Relaxed structures: amorphous SiO2/HfO2 with an oxide layer of 75% Cs and 25% Y

Each slab has the added oxide between SiO2 below and HfO2 above. Learned potentials melted, quenched and relaxed it. DFT then relaxed only its middle, for up to 12 steps.

A slab (Cs6Hf24O102Si24Y2), relaxed in r2SCAN:
158
Lattice="10.5 0 0 0 10.5 0 0 0 30" pbc="T T F"
O 3.003 5.303 5.134
O 2.218 7.992 5.168
O 0.328 6.162 5.367
O 0.389 10.054 5.404
O 3.007 0.001 5.697
O 3.948 2.685 5.688
Si 1.937 6.441 5.672
O 8.006 0.011 5.825
O 5.602 4.932 5.914
O 9.13 8.247 5.893
Si 1.809 9.397 5.929
Si 4.059 4.326 5.98
O 8.254 5.712 6.132
Si 9.542 6.713 6.245
Si 9.46 9.825 6.188
Si 3.913 1.186 6.407
O 5.473 0.71 6.562
Si 6.841 5.403 6.912
Si 6.946 0.243 7.069
O 2.064 6.485 7.297
O 3.537 4.511 7.461
O 1.465 8.93 7.492
O 6.519 6.773 7.735
O 9.767 10.467 7.678
O 10.076 6.903 7.772
O 3.166 1.264 7.852
O 6.835 9.361 7.939
O 7.665 1.368 8.02
O 7.048 4.171 7.967
Si 1.074 7.456 8.133
Si 9.141 1.09 8.694
Si 6.793 7.977 8.794
O 10.055 2.446 8.93
Si 3.369 4.187 8.977
O 1.903 3.543 9.122
Si 3.536 0.593 9.322
O 4.723 3.318 9.277
Si 6.274 3.842 9.363
O 1.125 7.327 9.736
O 8.075 7.701 9.742
O 3.146 9.511 9.656
O 5.095 0.302 9.797
O 5.505 8.106 9.759
Si 0.488 3.365 9.884
O 3.416 5.517 9.907
O 9.027 0.426 10.164
O 10.474 4.891 10.218
O 6.252 5.231 10.214
O 7.001 2.747 10.288
O 2.784 1.469 10.427
Si 4.638 9.296 10.43
Si 0.519 6.294 10.838
O 0.763 2.676 11.345
Si 8.29 7.701 11.356
Si 3.256 5.348 11.507
O 9.802 7.06 11.613
Si 2.324 2.337 11.688
Si 8.825 0.256 11.774
O 3.057 3.785 11.816
Si 6.229 5.473 11.816
Si 6.672 2.538 11.871
O 1.813 6.077 11.879
O 8.148 9.21 11.919
O 4.533 9.073 11.991
O 7.207 6.734 12.12
O 4.647 5.816 12.25
O 7.727 1.397 12.313
O 5.202 2.067 12.296
O 6.795 4.09 12.503
Cs 1.626 9.151 12.54
O 10.039 0.315 12.753
O 2.733 1.542 13.031
Si 4.303 1.825 13.666
Y 4.729 8.887 14.247
O 4.849 0.506 14.39
O 4.181 3.05 14.649
Cs 8.118 0.017 14.978
O 6.373 8.182 15.291
O 3.042 8.209 15.43
Cs 2.977 5.348 15.525
Cs 1.575 1.747 15.851
Cs 9.91 7.717 16.358
Cs 6.213 2.6 16.502
O 4.544 9.797 17.335
O 1.388 9.862 17.299
Y 6.175 8.285 17.417
Hf 2.86 8.386 17.43
O 7.972 9.559 17.7
O 1.649 6.792 17.849
O 4.378 6.89 17.887
O 9.938 1.331 18.937
O 2.941 1.588 18.924
O 6.477 4.13 18.903
O 9.955 4.118 18.906
O 6.812 6.655 18.922
O 2.971 4.555 19.036
O 9.688 6.611 18.987
O 6.5 1.211 19.061
Hf 1.314 0.146 19.157
Hf 4.538 0.14 19.215
Hf 1.085 5.444 19.285
Hf 4.817 5.412 19.278
Hf 8.237 5.163 19.425
O 2.896 9.416 19.425
Hf 8.385 10.48 19.377
O 5.724 9.13 19.648
O 10.363 9.403 19.699
Hf 6.444 2.586 20.569
Hf 10.007 2.633 20.55
Hf 2.951 2.815 20.587
Hf 9.875 7.756 20.629
O 1.187 3.811 20.726
O 4.747 3.752 20.697
Hf 6.532 7.72 20.675
O 8.154 8.955 20.702
O 8.213 3.724 20.801
O 1.027 6.549 20.927
O 4.916 6.456 20.939
O 4.674 1.224 21.015
O 1.215 1.264 20.992
O 8.241 1.256 21.053
O 8.219 6.4 21.083
O 2.958 2.41 22.72
O 6.455 2.411 22.716
O 9.956 2.413 22.717
O 2.959 7.658 22.703
O 6.462 7.662 22.702
O 9.965 7.659 22.701
O 2.962 5.129 22.903
O 6.46 5.132 22.895
O 9.96 5.131 22.901
O 2.96 10.383 22.907
O 6.459 10.385 22.911
O 9.961 10.385 22.905
Hf 1.21 0.999 23.199
Hf 4.709 1 23.203
Hf 8.211 1 23.2
Hf 1.212 6.246 23.183
Hf 4.71 6.247 23.182
Hf 8.211 6.249 23.181
Hf 2.961 3.664 24.301
Hf 6.46 3.667 24.297
Hf 9.958 3.665 24.299
Hf 2.96 8.907 24.291
Hf 6.461 8.909 24.293
Hf 9.962 8.908 24.289
O 1.206 2.365 24.674
O 4.711 2.369 24.677
O 8.208 2.37 24.672
O 1.21 4.808 24.717
O 4.712 4.813 24.717
O 8.207 4.814 24.715
O 1.21 7.61 24.659
O 4.714 7.615 24.654
O 8.213 7.616 24.654
O 1.21 10.052 24.721
O 4.707 10.056 24.726
O 8.213 10.056 24.721

A slab (Cs6Hf24O102Si24Y2), relaxed in r2SCAN:
158
Lattice="10.5 0 0 0 10.5 0 0 0 30" pbc="T T F"
O 5.545 3.432 5.247
O 0.218 3.483 5.242
O 7.656 1.917 5.316
O 2.867 2.865 5.281
O 0.972 0.906 5.379
O 0.403 8.743 5.436
O 8.999 10.304 5.436
O 10.279 6.094 5.553
O 8.203 4.44 5.652
Si 1.363 2.436 5.769
Si 7.058 3.302 5.864
Si 9.795 4.607 6.003
O 2.228 7.192 5.965
Si 0.024 10.211 5.957
Si 4.264 2.882 6.127
Si 7.805 0.562 6.181
Si 0.621 7.326 6.176
O 6.435 10.212 6.177
O 4.045 9.175 6.426
O 4.459 1.349 6.655
Si 3.308 7.849 6.974
Si 5.028 10.358 6.959
O 4.31 6.599 7.264
O 1.403 2.57 7.391
O 6.815 3.069 7.435
O 4.238 3.925 7.384
O 10.083 4.404 7.614
O 0.079 10.281 7.595
O 8.265 0.832 7.726
O 2.075 5.135 7.796
O 0.199 7.421 7.761
Si 3.682 5.298 8.018
Si 1.043 3.939 8.191
O 2.537 8.238 8.363
O 5.268 10.115 8.538
Si 9.358 0.05 8.647
Si 6.76 3.42 8.984
Si 1.189 7.622 9.114
O 8.67 9.123 9.072
O 7.231 4.945 9.231
O 4.278 5.613 9.45
O 5.352 3.063 9.833
O 1.125 3.738 9.778
O 7.556 2.292 9.893
O 9.834 0.835 9.968
O 1.456 6.283 10.021
Si 5.271 9.767 10.11
Cs 2.365 1.153 10.176
O 6.351 8.615 10.299
O 0.719 8.672 10.278
Si 7.951 8.585 10.425
O 8.148 6.991 10.721
O 3.883 9.248 10.699
Si 7.403 5.537 10.753
O 5.613 0.625 10.932
Si 6.225 2.092 10.858
Si 1.567 4.893 10.917
Si 4.327 5.601 11.053
O 3.136 4.513 11.348
O 5.914 5.493 11.444
Si 9.427 0.511 11.533
O 8.337 4.479 11.539
O 8.31 9.787 11.506
O 3.796 6.904 11.789
Si 0.667 8.712 11.989
O 0.681 4.772 12.185
Si 3.748 8.477 12.179
O 0.209 10.32 12.231
O 8.992 1.861 12.306
O 6.554 2.658 12.329
Si 8.089 3.25 12.628
O 10.199 7.661 12.641
O 2.186 8.763 12.57
O 4.793 8.912 13.252
Y 10.123 5.55 13.852
O 8.324 3.937 14.018
Cs 8.001 9.121 14.486
O 0.316 4.108 15.276
O 0.544 6.738 15.398
Cs 0.998 1.461 15.653
Cs 3.586 9.167 15.68
O 10.295 9.433 16.011
Cs 5.14 5.064 16.164
Hf 1.14 5.126 16.7
O 2.761 3.796 16.875
O 2.371 6.797 17.149
Hf 0.375 8.015 17.084
Cs 8.427 3.31 17.232
O 9.902 6.255 17.642
O 0.91 4.311 18.545
O 1.705 8.856 18.591
O 1.736 1.54 18.717
O 7.037 8.768 18.692
O 9.64 1.271 18.759
O 4.185 1.585 18.796
Hf 2.881 3.297 18.826
O 6.755 5.169 18.752
O 9.636 8.713 18.768
O 4.251 8.768 18.799
O 6.96 1.469 18.856
O 3.9 5.219 18.948
Y 8.208 6.87 19.028
Hf 3.073 7.11 19.021
Hf 8.221 10.416 19.262
Hf 2.934 10.451 19.279
O 1.556 6.825 20.243
Hf 5.615 1.511 20.276
Hf 0.333 1.658 20.265
Hf 5.518 5.309 20.274
Hf 5.747 8.651 20.337
Hf 0.469 4.955 20.423
Hf 0.379 8.619 20.358
O 1.834 3.417 20.631
O 4.83 3.382 20.685
O 6.764 6.954 20.662
O 1.564 10.36 20.682
O 9.67 3.42 20.77
O 9.631 6.797 20.771
O 4.284 6.994 20.766
O 6.852 10.33 20.776
O 4.308 10.407 20.796
O 9.559 10.33 20.851
O 0.273 1.632 22.475
O 5.522 1.631 22.473
O 0.274 5.133 22.476
O 5.524 5.133 22.475
O 0.274 8.631 22.474
O 5.524 8.631 22.475
O 2.995 1.63 22.669
O 8.245 1.629 22.668
O 2.995 5.128 22.67
O 8.246 5.129 22.67
O 2.996 8.627 22.67
O 8.245 8.629 22.67
Hf 4.109 3.378 22.958
Hf 9.361 3.378 22.958
Hf 4.11 6.879 22.959
Hf 9.36 6.88 22.959
Hf 4.108 10.379 22.957
Hf 9.359 10.379 22.957
Hf 1.523 1.627 24.058
Hf 6.772 1.627 24.058
Hf 1.523 5.127 24.061
Hf 6.774 5.127 24.06
Hf 1.524 8.626 24.06
Hf 6.773 8.627 24.058
O 0.227 3.381 24.432
O 5.478 3.381 24.43
O 0.227 6.883 24.434
O 5.477 6.881 24.434
O 0.228 10.381 24.432
O 5.477 10.383 24.431
O 2.669 3.377 24.484
O 7.919 3.377 24.483
O 2.668 6.875 24.483
O 7.918 6.877 24.482
O 2.669 10.377 24.481
O 7.919 10.377 24.481

A slab (Cs6Hf24O102Si24Y2), relaxed in r2SCAN:
158
Lattice="10.5 0 0 0 10.5 0 0 0 30" pbc="T T F"
O 1.528 5.65 5.18
O 10.086 7.745 5.279
O 4.692 8.739 5.321
O 2.846 0.21 5.428
O 2.357 2.89 5.381
O 7.409 8.107 5.367
O 0.362 1.265 5.455
O 3.949 4.829 5.805
O 2.122 8.178 5.8
O 8.904 10.155 5.849
Si 1.901 1.433 5.943
Si 2.369 4.428 5.935
Si 0.961 7.053 5.861
Si 8.849 8.543 6
Si 3.306 9.261 6.027
O 8.444 2.309 6.08
O 6.804 4.389 6.093
Si 5.981 8.136 6.131
Si 9.491 1.085 6.301
Si 5.364 5.053 6.574
O 5.612 6.641 6.614
Si 8.04 3.655 6.904
O 9.398 4.539 7.156
O 1.598 4.3 7.39
O 0.579 6.617 7.378
O 6.166 9.104 7.439
O 1.927 1.31 7.576
O 8.875 8.168 7.575
O 3.611 9.394 7.627
O 9.86 1.13 7.888
Si 0.256 5.11 7.894
O 5.057 4.369 8.005
O 7.438 3.297 8.381
Si 4.966 9.235 8.518
Si 0.757 1.27 8.692
Si 6.092 3.806 9.121
Si 8.562 8.226 9.17
O 4.893 0.193 9.336
O 0.197 5.114 9.46
O 8.213 6.663 9.598
O 4.756 8.019 9.598
O 1.066 10.488 9.631
O 7.539 9.267 9.706
O 0.63 2.396 9.837
O 10.073 8.393 9.752
O 5.474 2.597 9.949
O 2.217 8.144 9.942
O 6.479 4.878 10.262
Si 0.915 9.021 10.277
Si 4.571 1.338 10.426
O 3.103 2.072 10.641
Cs 8.202 1.108 10.73
Si 7.716 5.776 10.825
Si 3.606 8.085 10.782
Si 0.009 5.068 11.041
Si 1.583 2.487 11.182
O 8.914 4.714 11.298
O 3.833 9.544 11.508
O 1.182 4.053 11.591
O 0.187 6.503 11.701
O 5.226 1.003 11.923
O 0.792 9.056 11.922
O 3.542 7.112 12.038
O 7.116 6.581 12.098
Cs 4.428 4.548 12.282
O 1.362 1.657 12.522
Si 10.469 7.811 12.634
O 6.373 9.149 12.606
Si 4.984 9.991 12.58
O 8.929 8.349 12.681
Si 7.381 7.894 13.08
O 0.637 7.459 14.03
O 4.242 10.04 14.013
Y 2.776 7.853 14.147
Y 2.609 1.266 14.258
Cs 9.43 0.308 14.471
O 7.278 7.625 14.618
O 4.1 2.812 14.898
O 3.88 6.074 14.854
O 1.569 9.96 14.869
O 1.363 2.154 15.877
Hf 4.185 4.479 15.876
Cs 9.676 6.407 16.414
O 2.4 8.067 16.374
Si 1.61 9.449 16.408
Cs 6.191 1.386 16.715
Cs 5.531 8.09 16.755
O 5.768 4.392 17.044
O 0.119 9.498 17.13
O 2.535 0.06 17.252
O 2.845 4.189 17.304
Hf 2.09 2.246 17.623
O 8.277 0.582 18.724
O 3.837 1.557 18.689
O 7.611 5.9 18.771
O 4.494 6.247 18.848
O 1.138 6.315 18.799
O 0.825 1.133 18.886
Hf 6.01 4.774 18.993
Hf 9.925 10.001 18.972
Hf 2.71 5.169 19.149
Hf 2.721 10.286 19.314
O 1.617 3.468 19.415
O 6.476 2.869 19.532
O 9.369 8.203 19.635
O 4 8.937 19.568
O 1.184 9.174 19.919
O 4.229 3.997 20.07
O 9.337 3.103 20.344
O 6.473 8.307 20.318
Hf 7.912 1.673 20.366
Hf 7.932 6.968 20.401
Hf 0.718 7.253 20.435
Hf 4.608 2.118 20.476
Hf 4.758 7.416 20.533
Hf 0.538 2.279 20.585
O 9.733 0.59 20.942
O 2.644 6.29 20.939
O 6.135 0.848 21.031
O 2.772 0.993 20.972
O 6.173 5.815 20.978
O 9.708 6.065 21.054
O 0.933 1.979 22.631
O 4.434 1.977 22.633
O 7.936 1.98 22.632
O 0.936 7.227 22.63
O 4.435 7.228 22.627
O 7.934 7.23 22.63
O 0.939 4.701 22.826
O 4.437 4.701 22.827
O 7.936 4.702 22.825
O 0.941 9.952 22.828
O 4.437 9.951 22.828
O 7.937 9.953 22.826
Hf 2.689 0.566 23.117
Hf 6.187 0.566 23.117
Hf 9.689 0.566 23.115
Hf 2.687 5.816 23.114
Hf 6.187 5.816 23.113
Hf 9.688 5.816 23.112
Hf 0.937 3.229 24.215
Hf 4.437 3.231 24.217
Hf 7.937 3.231 24.215
Hf 0.938 8.479 24.214
Hf 4.437 8.478 24.214
Hf 7.936 8.48 24.214
O 2.685 1.938 24.587
O 6.187 1.937 24.587
O 9.687 1.934 24.587
O 2.687 4.379 24.644
O 6.188 4.378 24.641
O 9.687 4.375 24.638
O 2.689 7.187 24.584
O 6.185 7.186 24.584
O 9.686 7.184 24.584
O 2.688 9.628 24.646
O 6.187 9.627 24.642
O 9.688 9.624 24.638

A slab (Cs6Hf24O102Si24Y2), relaxed in r2SCAN:
158
Lattice="10.5 0 0 0 10.5 0 0 0 30" pbc="T T F"
O 2.8 1.732 5.145
O 3.78 4.45 5.238
O 2.109 9.531 5.378
O 5.702 6.305 5.493
O 2.849 6.98 5.57
Si 3.501 2.99 5.927
Si 4.111 5.93 5.889
O 8.087 7.658 5.964
Si 2.239 0.499 6.076
Si 1.842 8.138 6.219
O 0.204 7.961 6.276
O 4.866 2.257 6.418
O 8.111 5.045 6.366
Si 7.133 6.383 6.365
O 0.777 1.049 6.503
O 9.102 10.183 6.481
Si 9.228 8.556 6.733
O 8.94 2.442 6.79
Si 9.775 1.052 7.09
O 2.535 3.349 7.192
O 3.264 0.193 7.357
Si 8.142 3.76 7.391
O 4.159 5.885 7.513
O 6.579 3.515 7.669
O 2.259 8.384 7.788
Si 5.511 2.351 7.892
O 6.653 6.576 7.908
O 4.837 8.443 7.922
O 8.918 8.432 8.324
Si 3.508 9.333 8.251
Si 5.133 6.892 8.356
O 6.283 1.079 8.537
O 9.939 0.973 8.71
Si 2.794 3.078 8.761
O 8.663 4.085 8.902
O 4.367 2.756 8.961
O 1.848 1.916 9.345
O 2.647 4.508 9.47
O 3.487 9.781 9.794
Si 0.378 1.531 9.948
O 4.627 6.421 9.854
Si 8.533 8.796 9.851
Si 6.672 0.941 10.114
Si 9.758 4.459 10.082
O 0.375 5.688 10.109
O 7.77 10.239 10.097
O 10.344 2.995 10.505
Si 3.662 5.224 10.502
O 7.732 7.49 10.529
O 9.948 8.948 10.468
O 6.781 2.487 10.71
O 5.564 0.249 11.06
O 0.48 0.503 11.186
Si 4.083 10.203 11.227
O 4.465 4.032 11.26
O 8.852 5.006 11.282
Si 1.135 6.546 11.345
O 1.452 8.121 11.253
Si 7.796 6.207 11.548
O 6.489 5.27 11.557
O 2.621 5.883 11.569
Si 6.011 3.659 11.714
Si 0.399 9.37 11.754
O 3.291 0.76 12.215
O 3.973 9.005 12.361
O 0.245 6.383 12.718
O 9.704 8.864 12.876
O 8.156 6.748 13.051
O 1.392 9.738 13.136
O 6.159 3.158 13.192
Si 2.95 9.995 13.275
Si 9.65 7.358 13.495
Cs 9.181 3.393 13.641
Cs 4.741 6.427 13.779
Cs 6.239 0.636 14.345
O 3.468 10.108 14.772
O 9.834 7.363 15.07
Cs 3.056 2.944 15.209
Cs 10.372 10.338 15.623
O 10.428 4.518 15.854
O 5.58 4.858 16.211
O 2.647 5.716 16.211
O 1.781 8.577 16.643
Y 0.714 6.595 16.687
O 4.748 7.816 16.665
Hf 3.526 9.349 16.772
Cs 7.638 7.809 16.939
O 4.365 0.73 17.142
O 1.104 2.061 17.326
Hf 4.164 5.954 17.296
O 8.228 2.843 17.373
Hf 10.208 3.483 17.44
Hf 6.36 3.808 17.696
O 4.358 4.111 18.299
O 0.393 5.057 18.405
O 6.986 5.426 18.522
O 6.729 10.303 18.68
O 10.207 10.496 18.681
O 10.35 7.55 18.76
O 3.505 9.458 18.877
Hf 4.757 0.897 19.07
O 6.181 2.34 19.15
Y 8.269 1.405 19.24
O 3.418 6.388 19.181
Hf 1.164 1.375 19.251
O 10.163 2.562 19.52
O 3.128 2.154 19.683
O 8.12 7.748 20.042
Hf 0.154 6.006 20.114
Hf 10.369 9.097 20.142
Hf 3.526 4.214 20.159
Hf 3.392 8.092 20.331
Hf 6.964 6.1 20.366
O 5.488 7.647 20.354
Hf 6.811 9.217 20.352
O 1.432 7.647 20.653
O 1.421 10.361 20.668
O 1.747 4.92 20.773
O 5.236 4.988 20.828
O 8.806 5.326 20.774
O 8.625 10.271 20.781
O 5.136 10.356 20.814
O 3.433 3.711 22.433
O 6.933 3.71 22.435
O 10.432 3.712 22.437
O 3.433 8.96 22.434
O 6.932 8.96 22.435
O 10.432 8.962 22.433
O 3.433 0.987 22.63
O 6.933 0.988 22.631
O 10.433 0.988 22.631
O 3.433 6.238 22.631
O 6.934 6.237 22.631
O 10.434 6.239 22.627
Hf 1.682 5.125 22.919
Hf 5.183 5.125 22.919
Hf 8.684 5.125 22.918
Hf 1.682 10.375 22.916
Hf 5.183 10.375 22.918
Hf 8.682 10.376 22.918
Hf 3.433 2.461 24.017
Hf 6.933 2.462 24.019
Hf 10.433 2.461 24.019
Hf 3.433 7.711 24.018
Hf 6.935 7.71 24.018
Hf 10.434 7.71 24.017
O 1.682 1.315 24.441
O 5.183 1.315 24.443
O 8.683 1.317 24.443
O 1.686 3.755 24.391
O 5.179 3.756 24.392
O 8.68 3.757 24.393
O 1.682 6.565 24.443
O 5.184 6.565 24.443
O 8.686 6.564 24.443
O 1.681 9.006 24.389
O 5.183 9.005 24.391
O 8.682 9.005 24.391

A slab (Cs6Hf24O102Si24Y2), relaxed in r2SCAN:
158
Lattice="10.5 0 0 0 10.5 0 0 0 31" pbc="T T F"
O 2.996 5.014 5.424
O 5.366 3.873 5.825
O 5.246 6.572 5.765
Si 4.455 5.193 6.127
O 0.257 4.085 6.389
O 7.318 8.254 6.36
Si 1.819 4.564 6.492
O 7.016 1.911 6.564
O 10.146 8.079 6.714
Si 5.887 7.631 6.85
O 3.101 0.407 6.945
O 2.465 3.141 7.013
Si 5.922 2.995 7.085
O 4.772 8.794 7.102
O 1.563 6.036 7.155
Si 8.675 8.676 7.197
O 8.685 10.321 7.246
O 2.119 8.527 7.531
Si 8.118 1.306 7.598
Si 0.922 7.451 7.594
Si 3.167 1.871 7.693
O 9.255 2.443 7.709
Si 3.418 9.474 7.678
O 4.739 2.2 7.841
Si 10.026 3.853 7.842
O 4.248 5.209 7.785
O 6.521 4.073 8.176
O 9.201 5.213 8.242
O 6.17 6.789 8.223
O 8.483 7.932 8.623
Si 5.619 5.339 8.695
O 7.323 1.287 9.012
O 0.644 3.569 8.996
O 2.486 1.594 9.149
Si 9.276 6.598 9.141
O 0.328 7.123 9.088
O 3.622 9.763 9.281
Si 1.477 2.576 9.962
O 5.365 5.351 10.335
Si 6.921 0.934 10.529
O 5.307 0.748 10.688
O 9.116 6.212 10.655
Si 4.052 10.194 10.755
O 0.518 1.656 10.881
O 2.41 3.442 10.922
Cs 2.496 6.83 10.951
O 7.804 10.127 10.958
O 2.62 0.157 11.421
O 7.396 2.155 11.444
O 4.545 8.917 11.549
O 0 9.748 11.555
Si 1.076 0.444 11.815
Si 8.926 9.68 12.042
O 7.057 6.176 12.062
Si 8.567 6.579 12.131
Si 5.538 5.419 12.166
O 3.922 4.686 12.449
Si 2.673 3.704 12.5
O 8.677 8.158 12.454
Si 7.492 2.953 12.835
O 6.296 4.041 12.852
O 9.029 3.473 12.961
O 1.228 4.302 13.034
O 9.628 5.935 13.181
O 5.022 6.61 13.253
O 8.843 0.108 13.354
O 1.114 0.787 13.404
O 3.116 2.414 13.418
Y 4.879 8.738 13.576
Si 10.174 4.446 13.658
O 7.175 1.966 14.119
Si 2.527 1.091 14.225
O 3.396 10.242 14.245
O 6.528 9.819 14.302
Si 7.689 0.419 14.498
O 10.233 4.32 15.221
Cs 4.865 4.132 15.336
Cs 0.247 9.345 15.627
O 2.188 1.55 15.749
O 8.33 0.352 15.945
Cs 1.59 5.686 16.7
Cs 8.351 3.028 16.765
Cs 7.105 8.331 16.846
O 4.526 7.009 17.732
Y 2.079 1.969 17.79
O 9.851 7.066 17.857
O 3.991 3.281 18.065
O 0.692 0.363 18.548
O 0.542 3.343 18.515
Hf 4.295 7.053 19.526
O 6.171 1.049 19.59
Hf 9.502 6.994 19.64
O 8.389 5.075 19.683
O 8.451 8.873 19.684
O 3.062 5.271 19.768
O 3.227 8.907 19.796
O 3.37 1.593 19.907
O 8.966 1.728 19.932
Hf 4.416 3.689 19.866
Hf 9.954 10.358 19.903
Hf 9.885 3.633 20.012
O 5.578 5.555 20.219
O 5.707 8.494 20.201
Hf 4.748 10.392 20.315
O 0.364 8.368 20.407
O 0.266 5.594 20.528
O 6.083 3.259 21.075
Hf 7.295 1.62 21.206
Hf 7.197 5.022 21.302
O 0.84 0.181 21.361
O 0.837 3.254 21.365
Hf 1.954 5.138 21.401
Hf 2.001 8.847 21.356
Hf 7.306 8.848 21.37
Hf 2.107 1.712 21.458
O 8.103 6.949 21.718
O 3.325 3.517 21.801
O 8.508 3.477 21.847
O 2.888 6.992 21.814
O 8.588 10.425 21.819
O 6.031 10.492 21.841
O 3.334 10.463 21.915
O 2.06 1.728 23.512
O 7.311 1.728 23.502
O 2.062 5.206 23.511
O 7.312 5.205 23.503
O 2.074 8.716 23.507
O 7.325 8.716 23.498
O 4.589 1.718 23.707
O 9.841 1.718 23.708
O 4.59 5.211 23.707
O 9.842 5.211 23.709
O 4.6 8.715 23.695
O 9.852 8.714 23.698
Hf 3.473 3.465 23.998
Hf 8.725 3.464 23.991
Hf 3.485 6.964 23.989
Hf 8.738 6.962 23.985
Hf 3.485 10.465 23.991
Hf 8.738 10.465 23.983
Hf 0.815 1.716 25.099
Hf 6.068 1.717 25.09
Hf 0.817 5.211 25.098
Hf 6.068 5.211 25.091
Hf 0.823 8.713 25.092
Hf 6.075 8.714 25.083
O 2.111 3.467 25.48
O 4.92 3.466 25.52
O 7.362 3.466 25.471
O 10.167 3.464 25.521
O 2.119 6.963 25.462
O 4.93 6.969 25.512
O 7.37 6.963 25.453
O 10.178 6.967 25.516
O 2.119 10.467 25.463
O 4.931 10.462 25.513
O 7.37 10.468 25.452
O 10.177 10.461 25.514

A slab (Cs6Hf24O102Si24Y2), relaxed in r2SCAN:
158
Lattice="10.5 0 0 0 10.5 0 0 0 30" pbc="T T F"
O 10.183 8.895 5.148
O 0.717 1.18 5.372
O 9.416 6.224 5.42
O 10.373 3.712 5.497
O 7.665 4.291 5.769
Si 0.645 10.102 5.843
O 4.187 0.811 5.866
O 5.076 3.48 5.911
Si 9.2 7.764 5.914
O 2.51 2.918 6.048
O 7.568 8.087 5.968
O 2.205 9.547 5.999
Si 9.216 4.729 6.073
Si 0.905 2.618 6.174
O 4.89 8.663 6.321
Si 3.995 2.358 6.44
Si 6.223 4.49 6.517
O 5.842 6.102 6.479
Si 3.746 9.859 6.54
Si 6.169 7.696 6.777
O 10.27 10.38 7.177
O 9.73 7.758 7.449
O 9.373 4.705 7.703
O 0.59 2.769 7.794
O 6.368 3.982 8.045
O 4.166 2.169 8.06
Si 9.988 9.17 8.191
O 3.679 10.112 8.16
O 6.127 0.39 8.342
O 6.428 7.874 8.4
Si 10.389 3.931 8.716
Si 4.596 0.791 8.823
O 0.977 9.071 8.811
O 8.571 9.499 8.868
O 8.253 1.596 9.147
O 1.068 4.943 9.072
Si 7.488 0.168 9.253
Si 5.956 4.344 9.6
O 6.049 5.904 9.96
Si 6.487 7.444 9.99
O 9.766 3.409 10.101
O 4.52 3.875 10.196
O 2.027 6.994 10.224
Si 1.44 8.497 10.262
O 4.484 0.921 10.362
Si 8.373 2.644 10.361
O 7.137 3.647 10.47
Si 1.278 5.607 10.514
O 7.983 7.451 10.773
O 5.322 8.29 10.797
O 7.157 10.426 10.84
O 2.702 9.274 10.894
O 10.292 5.959 11.125
O 0.02 8.531 11.111
O 2.169 4.568 11.367
Si 9.467 7.327 11.536
Si 3.705 3.976 11.642
Si 4.056 8.816 11.723
O 8.501 1.887 11.791
Si 4.513 1.205 11.941
O 3.401 2.369 12.133
Si 7.328 0.801 12.237
O 5.975 1.717 12.391
O 4.353 10.209 12.545
O 4.395 4.697 12.817
O 3.691 7.711 12.835
Cs 0.42 2.853 12.943
O 9.339 7.365 13.14
Cs 6.813 5.599 13.403
O 7.691 0.071 13.583
O 9.986 4.985 14.211
Si 4.08 7.846 14.44
O 5.62 8.26 14.542
Cs 0.029 10.008 14.518
Si 9.803 6.511 14.555
O 3.028 8.933 15.107
Cs 3.157 3.501 15.177
O 0.562 7.328 15.223
O 3.677 6.547 15.336
O 4.702 0.891 15.419
Y 6.433 10.033 15.401
O 8.563 6.763 15.582
Hf 2.128 7.157 16.514
Hf 3.4 10.393 16.5
O 1.588 5.233 16.824
O 8.24 9.819 16.837
O 1.725 0.892 16.896
Cs 9.32 3.81 16.876
O 5.123 9.499 17.247
Y 8.765 7.638 17.487
O 2.027 8.944 17.509
Cs 5.356 4.808 17.628
O 3.124 6.652 18.45
O 7.134 6.676 18.422
O 0.086 6.687 18.477
O 6.8 1.263 18.6
O 10.167 1.301 18.61
Hf 8.527 0.105 18.691
Hf 1.353 10.457 18.74
O 3.519 0.591 18.763
Hf 1.702 5.092 18.777
O 2.896 3.518 18.896
O 10.014 9.218 19.032
Hf 5.423 10.209 19.061
O 0.28 3.997 19.479
O 7.279 9.207 19.452
O 8.358 3.486 20.041
O 4.936 8.666 20.146
Hf 3.505 2.186 20.176
O 5.148 3.388 20.17
Hf 6.748 7.356 20.206
Hf 0.06 7.607 20.237
O 1.808 8.848 20.2
Hf 10.093 2.442 20.314
Hf 3.36 7.48 20.262
Hf 6.799 2.41 20.351
O 1.549 1.271 20.563
O 8.551 0.951 20.734
O 1.634 6.223 20.702
O 8.679 6.817 20.722
O 5.163 0.907 20.773
O 5.076 6.253 20.751
O 3.356 2.213 22.392
O 6.855 2.211 22.392
O 10.362 2.216 22.394
O 3.355 7.463 22.39
O 6.859 7.46 22.388
O 10.366 7.465 22.391
O 3.353 4.936 22.589
O 6.855 4.933 22.585
O 10.356 4.936 22.585
O 3.357 10.186 22.591
O 6.856 10.183 22.586
O 10.358 10.186 22.59
Hf 1.607 0.801 22.878
Hf 5.106 0.799 22.877
Hf 8.606 0.798 22.877
Hf 5.104 6.048 22.87
Hf 8.605 6.048 22.873
Hf 1.605 6.053 22.874
Hf 3.352 3.463 23.977
Hf 6.853 3.462 23.977
Hf 10.356 3.465 23.977
Hf 3.357 8.712 23.977
Hf 6.856 8.71 23.975
Hf 10.359 8.714 23.979
O 8.602 2.167 24.348
O 5.107 7.415 24.344
O 8.607 7.416 24.344
O 1.606 2.171 24.35
O 5.104 2.166 24.35
O 1.602 4.613 24.404
O 5.104 4.608 24.398
O 8.604 4.609 24.4
O 1.606 7.419 24.351
O 1.608 9.862 24.407
O 5.108 9.856 24.402
O 8.604 9.858 24.403
